Relaxed structures: P63mc CdSe(11-20) on Fm-3m Mg2Sn(110)

2 cells of CdSe(11-20) on 3 of Mg2Sn(110), with [0001] along [001]; the film is strained by −4.4% and −4.7% in the plane and +5.4% along its normal. The learned potential PET-MAD placed the film on the substrate, for up to three pairs of terminations. DFT then relaxed up to 6 Å on each side of the interface, with the rest of the substrate held and the rest of the film rigid, and the same atoms of each slab alone.

The interface (44 Cd, 60 Mg, 44 Se and 30 Sn atoms), relaxed in r2SCAN+rVV10:
178
Lattice="0 6.7374 0 -14.2922 0 0 0 0 60.48" pbc="T T F"
Sn -11.908 3.37 6.799
Sn -7.144 3.37 6.799
Sn -2.38 3.37 6.799
Mg -14.29 1.825 7.083
Mg -9.525 1.825 7.083
Mg -4.761 1.825 7.083
Mg -14.289 4.908 7.085
Mg -9.525 4.908 7.085
Mg -4.761 4.908 7.085
Sn -9.53 0 9.294
Sn -4.766 0 9.294
Sn -0.001 0 9.294
Mg -11.91 1.732 9.267
Mg -7.146 1.732 9.267
Mg -2.381 1.732 9.267
Mg -11.908 5.004 9.264
Mg -7.143 5.004 9.264
Mg -2.379 5.004 9.264
Mg -9.528 1.684 11.69
Mg -4.764 1.684 11.69
Mg 0 1.684 11.69
Sn -11.91 3.369 11.69
Sn -7.146 3.369 11.69
Sn -2.382 3.369 11.69
Mg -9.528 5.053 11.69
Mg -4.764 5.053 11.69
Mg 0 5.053 11.69
Sn -9.528 0 14.072
Sn -4.764 0 14.072
Sn 0 0 14.072
Mg -11.91 1.684 14.072
Mg -7.146 1.684 14.072
Mg -2.382 1.684 14.072
Mg -11.91 5.053 14.072
Mg -7.146 5.053 14.072
Mg -2.382 5.053 14.072
Mg -9.528 1.684 16.454
Mg -4.764 1.684 16.454
Mg 0 1.684 16.454
Sn -11.91 3.369 16.454
Sn -7.146 3.369 16.454
Sn -2.382 3.369 16.454
Mg -9.528 5.053 16.454
Mg -4.764 5.053 16.454
Mg 0 5.053 16.454
Sn -9.528 0 18.836
Sn -4.764 0 18.836
Sn 0 0 18.836
Mg -11.91 1.684 18.836
Mg -7.146 1.684 18.836
Mg -2.382 1.684 18.836
Mg -11.91 5.053 18.836
Mg -7.146 5.053 18.836
Mg -2.382 5.053 18.836
Mg -9.528 1.684 21.218
Mg -4.764 1.684 21.218
Mg 0 1.684 21.218
Sn -11.91 3.369 21.218
Sn -7.146 3.369 21.218
Sn -2.382 3.369 21.218
Mg -9.528 5.053 21.218
Mg -4.764 5.053 21.218
Mg 0 5.053 21.218
Sn -9.528 0 23.6
Sn -4.764 0 23.6
Sn 0 0 23.6
Mg -11.91 1.684 23.6
Mg -7.146 1.684 23.6
Mg -2.382 1.684 23.6
Mg -11.91 5.053 23.6
Mg -7.146 5.053 23.6
Mg -2.382 5.053 23.6
Mg -14.287 1.81 25.884
Mg -9.522 1.783 25.87
Sn -11.89 3.396 25.897
Mg -14.282 4.979 25.883
Mg -9.476 5.028 25.932
Mg -4.841 4.987 25.896
Mg -4.79 1.546 26.111
Sn -7.097 3.296 26.121
Sn -2.48 3.364 26.095
Sn -14.077 0.048 28.021
Sn -9.509 0.122 28.081
Mg -11.794 5.079 28.299
Mg -11.819 1.806 28.406
Mg -7.246 5.182 28.422
Mg -2.18 1.55 28.456
Mg -1.891 5.016 28.497
Sn -4.523 6.325 28.562
Mg -7.596 2.004 28.891
Se -5.433 1.43 30.3
Cd -4.359 3.995 30.343
Se -1.728 3.295 30.357
Se -8.505 3.933 30.46
Cd -11.673 3.615 30.644
Cd -14.194 0.264 30.691
Cd -9.432 6.563 30.825
Se -11.721 1.005 31.492
Cd -5.605 0.137 32.775
Cd -0.815 3.198 32.938
Cd -7.658 3.377 32.887
Se -5.168 4.291 32.891
Se -1.24 0.591 32.964
Se -8.134 0.755 32.962
Se -12.688 4.222 33.079
Cd -13.015 0.034 33.621
Se -4.614 0.814 35.196
Se -8.89 4.068 35.172
Se -1.814 4.099 35.247
Cd -4.331 3.423 35.282
Cd -11.454 3.473 35.266
Cd -9.02 6.673 35.269
Cd -2.155 6.693 35.404
Se -11.476 0.857 35.491
Cd -12.693 0.009 37.565
Cd -5.546 0.009 37.565
Se -8.045 0.764 37.565
Se -0.899 0.764 37.565
Cd -7.956 3.378 37.566
Cd -0.81 3.378 37.566
Se -12.604 4.133 37.564
Se -5.458 4.133 37.564
Cd -9.12 0.009 39.847
Cd -1.973 0.009 39.847
Se -11.618 0.764 39.847
Se -4.472 0.764 39.847
Cd -11.529 3.378 39.848
Cd -4.383 3.378 39.848
Se -9.031 4.133 39.846
Se -1.885 4.133 39.846
Cd -12.693 0.009 42.129
Cd -5.546 0.009 42.129
Se -8.045 0.764 42.129
Se -0.899 0.764 42.129
Cd -7.956 3.378 42.13
Cd -0.81 3.378 42.13
Se -12.604 4.133 42.128
Se -5.458 4.133 42.128
Cd -9.12 0.009 44.411
Cd -1.973 0.009 44.411
Se -11.618 0.764 44.411
Se -4.472 0.764 44.411
Cd -11.529 3.378 44.412
Cd -4.383 3.378 44.412
Se -9.031 4.133 44.41
Se -1.885 4.133 44.41
Cd -12.693 0.009 46.693
Cd -5.546 0.009 46.693
Se -8.045 0.764 46.694
Se -0.899 0.764 46.694
Cd -7.956 3.378 46.694
Cd -0.81 3.378 46.694
Se -12.604 4.133 46.693
Se -5.458 4.133 46.693
Cd -11.465 3.352 48.917
Cd -4.319 3.352 48.917
Cd -9.179 6.723 48.919
Cd -2.033 6.723 48.919
Se -11.679 0.743 49.01
Se -4.533 0.743 49.01
Se -8.968 4.113 49.011
Se -1.822 4.113 49.011
Se -8.12 0.767 51.195
Se -0.974 0.767 51.195
Se -12.531 4.136 51.19
Se -5.385 4.136 51.19
Cd -12.743 0.037 51.352
Cd -5.597 0.037 51.352
Cd -7.904 3.404 51.356
Cd -0.758 3.404 51.356
Cd -11.058 2.994 53.02
Cd -3.912 2.994 53.02
Cd -9.59 6.367 53.028
Cd -2.444 6.367 53.028
Se -11.827 0.66 53.719
Se -4.681 0.66 53.719
Se -8.825 4.03 53.719
Se -1.679 4.03 53.719

The strained slab of P63mc CdSe(11-20) alone (44 Cd and 44 Se atoms), relaxed in r2SCAN+rVV10:
88
Lattice="0 6.7374 0 -14.2922 0 0 0 0 38.4" pbc="T T F"
Se -11.808 0.694 7.61
Se -4.662 0.694 7.61
Se -8.801 4.064 7.609
Se -1.655 4.064 7.609
Cd -11.036 3.027 8.31
Cd -3.889 3.027 8.31
Cd -9.57 6.399 8.303
Cd -2.424 6.399 8.303
Cd -12.724 0.068 9.977
Cd -5.578 0.068 9.977
Cd -7.881 3.436 9.973
Cd -0.735 3.436 9.973
Se -8.099 0.798 10.136
Se -0.953 0.798 10.136
Se -12.509 4.167 10.139
Se -5.363 4.167 10.139
Se -11.659 0.774 12.321
Se -4.513 0.774 12.321
Se -8.945 4.144 12.32
Se -1.799 4.144 12.32
Cd -9.159 0.015 12.412
Cd -2.013 0.015 12.412
Cd -11.443 3.383 12.412
Cd -4.297 3.383 12.412
Cd -12.672 0.041 14.637
Cd -5.526 0.041 14.637
Se -8.024 0.796 14.637
Se -0.878 0.796 14.637
Cd -7.935 3.41 14.638
Cd -0.789 3.41 14.638
Se -12.583 4.165 14.636
Se -5.437 4.165 14.636
Cd -9.099 0.041 16.919
Cd -1.953 0.041 16.919
Se -11.597 0.796 16.919
Se -4.451 0.796 16.919
Cd -11.508 3.41 16.92
Cd -4.362 3.41 16.92
Se -9.01 4.165 16.918
Se -1.864 4.165 16.918
Cd -12.672 0.041 19.201
Cd -5.526 0.041 19.201
Se -8.024 0.796 19.201
Se -0.878 0.796 19.201
Cd -7.935 3.41 19.202
Cd -0.789 3.41 19.202
Se -12.583 4.165 19.201
Se -5.437 4.165 19.201
Cd -9.099 0.041 21.483
Cd -1.953 0.041 21.483
Se -11.597 0.796 21.483
Se -4.451 0.796 21.483
Cd -11.508 3.41 21.484
Cd -4.362 3.41 21.484
Se -9.01 4.165 21.483
Se -1.864 4.165 21.483
Cd -12.672 0.041 23.765
Cd -5.526 0.041 23.765
Se -8.024 0.796 23.766
Se -0.878 0.796 23.766
Cd -7.935 3.41 23.766
Cd -0.789 3.41 23.766
Se -12.583 4.165 23.765
Se -5.437 4.165 23.765
Cd -9.158 0.017 25.991
Cd -2.012 0.017 25.991
Cd -11.445 3.384 25.99
Cd -4.298 3.384 25.99
Se -11.659 0.774 26.082
Se -4.512 0.774 26.082
Se -8.948 4.145 26.083
Se -1.802 4.145 26.083
Se -8.099 0.798 28.267
Se -0.953 0.798 28.267
Se -12.511 4.168 28.262
Se -5.365 4.168 28.262
Cd -12.723 0.069 28.424
Cd -5.576 0.069 28.424
Cd -7.883 3.436 28.428
Cd -0.737 3.436 28.428
Cd -11.037 3.026 30.092
Cd -3.891 3.026 30.092
Cd -9.569 6.399 30.1
Cd -2.423 6.399 30.1
Se -11.806 0.692 30.791
Se -4.66 0.692 30.791
Se -8.805 4.062 30.791
Se -1.658 4.062 30.791
